Relaxed surfaces of YAlCO (P63mc)

Miller indices refer to the conventional cell with roughly a = 3.5 Å, c = 10.5 Å. A slab's termination, or an adsorbate's site, needn't be the most stable one. Unless it was free, the lattice is the bulk crystal's, which may come from another functional.

A (10-10) slab (8 Al, 8 C, 8 O and 8 Y atoms), relaxed in r2SCAN:
32
Lattice="3.4399 0 0 0 10.4452 0 0 0 27.216" pbc="T T F"
O 0 9.365 7.773
Al 0 7.676 8.159
Y 1.72 0.137 8.614
C 1.72 6.78 8.708
Y 0 5.139 9.594
C 0 1.537 9.738
O 1.72 4.095 10.601
O 1.72 9.31 10.556
Al 1.72 2.279 10.655
Al 1.72 7.501 10.678
C 0 6.722 11.586
Y 0 10.427 11.592
Y 1.72 5.151 12.628
C 1.72 1.535 12.663
Al 0 2.25 13.619
O 0 4.049 13.626
Al 0 7.472 13.597
O 0 9.272 13.59
C 1.72 6.758 14.553
Y 1.72 10.374 14.588
C 0 1.5 15.63
Y 0 5.204 15.624
Al 1.72 2.278 16.538
Al 1.72 7.502 16.561
O 1.72 9.318 16.615
O 1.72 4.088 16.66
C 0 6.76 17.478
Y 0 10.361 17.622
C 1.72 1.558 18.508
Y 1.72 5.36 18.602
Al 0 2.453 19.057
O 0 4.143 19.443

A (10-10) slab (8 Al, 8 C, 8 O and 8 Y atoms), relaxed in r2SCAN:
32
Lattice="3.4399 0 0 0 10.4452 0 0 0 26.223" pbc="T T F"
Y 0 4.092 7.318
C 0 2.051 7.973
O 1.72 4.287 8.544
O 1.72 9.306 8.707
Al 1.72 2.37 8.843
Al 1.72 7.649 9.18
Y 0 0.032 9.402
C 0 6.834 9.741
Y 1.72 5.172 10.642
C 1.72 1.641 10.7
Al 0 2.317 11.635
O 0 9.365 11.552
O 0 4.129 11.656
Al 0 7.558 11.705
Y 1.72 0.004 12.535
C 1.72 6.814 12.621
C 0 1.592 13.602
Y 0 5.227 13.688
Al 1.72 2.335 14.518
Al 1.72 7.54 14.588
O 1.72 9.352 14.567
O 1.72 4.142 14.671
C 0 6.863 15.523
Y 0 10.395 15.581
C 1.72 1.612 16.482
Y 1.72 5.254 16.821
Al 0 2.426 17.043
Al 0 7.593 17.38
O 0 4.084 17.516
O 0 9.51 17.679
C 1.72 7.274 18.25
Y 1.72 9.314 18.905

A (21-30) slab (20 Al, 20 C, 20 O and 20 Y atoms), relaxed in r2SCAN:
80
Lattice="9.101 0 0 0 10.4452 0 0 0 26.5596" pbc="T T F"
O 0.109 9.337 7.744
Y 1.921 0.261 8.06
Al 0.213 7.634 8.15
C 1.889 6.644 8.207
Y 3.783 5.272 8.382
C 3.787 1.541 8.604
O 5.664 4.096 8.761
O 6.005 9.284 8.841
Y 7.858 0.019 9.096
Al 5.405 2.415 9.121
Al 6.117 7.617 9.243
C 7.873 6.791 9.265
Y 0.624 5.103 9.46
C 0.673 1.519 9.625
O 2.54 9.332 9.781
O 2.621 4.131 9.884
Al 2.564 7.517 9.88
Al 2.581 2.304 10.003
Y 4.546 10.308 10.13
C 4.569 6.786 10.212
Y 6.52 5.05 10.545
C 6.495 1.609 10.618
Al 8.471 2.268 11.042
O 8.459 4.065 11.049
O 8.42 9.336 10.976
Al 8.485 7.51 11.098
C 1.317 6.787 11.416
Y 1.311 10.389 11.4
C 3.236 1.558 11.83
Y 3.242 5.212 11.788
O 5.191 9.289 12.135
Al 5.159 2.279 12.158
O 5.199 4.089 12.154
Al 5.233 7.493 12.185
C 7.154 6.776 12.545
Y 7.129 10.41 12.531
C 9.081 1.526 12.931
Y 0 5.208 12.927
Al 1.944 2.271 13.279
O 1.946 4.073 13.26
Al 1.957 7.494 13.281
O 1.954 9.296 13.3
C 3.92 6.749 13.629
Y 3.9 10.43 13.633
C 5.848 1.553 14.015
Y 5.873 5.187 14.028
Al 7.768 2.271 14.375
O 7.811 4.067 14.425
Al 7.842 7.501 14.402
O 7.802 9.311 14.406
C 0.664 6.78 14.729
Y 0.659 10.434 14.772
C 2.584 1.564 15.143
Y 2.589 5.166 15.16
Al 4.517 2.288 15.461
Al 4.531 7.491 15.518
O 4.542 9.288 15.511
O 4.581 4.113 15.584
C 6.507 6.832 15.941
Y 6.481 10.273 16.014
C 8.433 1.564 16.348
Y 8.456 5.085 16.43
Al 1.319 7.527 16.556
Al 1.337 2.295 16.68
O 1.279 9.353 16.675
O 1.36 4.109 16.779
C 3.228 6.741 16.934
Y 3.276 10.326 17.099
C 5.128 1.569 17.295
Al 6.884 2.394 17.316
Al 7.597 7.637 17.438
Y 5.143 5.242 17.463
O 6.997 4.061 17.718
O 7.338 9.319 17.799
C 0.113 6.764 17.956
Y 0.118 0.05 18.178
C 2.011 1.422 18.353
Al 3.687 2.411 18.41
Y 1.98 5.483 18.499
O 3.792 4.114 18.815

A (20-21) slab (14 Al, 14 C, 14 O and 14 Y atoms), relaxed in r2SCAN with the first 24 atoms held:
56
Lattice="3.4399 0 0 1.7199 21.1017 0 0 0 26.6131" pbc="T T F"
Al 1.72 12.193 11.336
C 3.44 6.15 11.478
O 1.72 13.972 11.59
C 1.72 0.84 11.724
Y 3.44 9.77 11.994
Al 1.72 17.363 12.074
Y 1.72 4.459 12.24
O 1.72 19.143 12.327
Al 3.44 1.432 12.811
C 3.44 16.491 12.952
O 3.44 3.211 13.065
C 1.72 11.18 13.198
Al 3.44 6.602 13.548
Y 3.44 20.11 13.468
Y 1.72 14.8 13.714
O 3.44 8.382 13.802
Al 3.44 11.773 14.286
C 1.72 5.73 14.427
O 3.44 13.552 14.539
C 3.44 0.419 14.673
Y 1.72 9.349 14.943
Al 3.44 16.943 15.023
Y 3.44 4.038 15.189
O 3.44 18.722 15.277
O 3.44 9.288 8.03
Al 3.44 7.561 8.18
C 1.72 6.614 8.607
Y 1.72 10.35 9.042
C 3.44 1.557 9.237
Y 3.44 4.835 9.246
O 3.44 19.441 9.45
Al 3.44 17.734 9.584
Al 1.72 1.995 9.915
C 1.72 16.826 10.048
O 1.72 3.801 10.154
Y 1.72 20.53 10.306
C 3.44 11.591 10.351
Al 1.72 7.037 10.658
Y 3.44 15.109 10.746
O 1.72 8.843 10.798
Al 1.72 1.035 15.705
C 1.72 16.08 15.812
O 1.72 2.803 16.095
C 3.44 10.688 16.198
Y 1.72 19.598 16.439
Al 1.72 6.179 16.488
Y 3.44 14.491 16.684
O 1.72 8.007 16.819
Al 1.72 11.457 17.113
C 3.44 5.343 17.293
O 1.72 13.184 17.341
C 1.72 0.011 17.537
Y 3.44 8.893 17.852
Al 3.44 0.823 18.209
Y 1.72 3.774 18.187
O 3.44 2.44 18.831
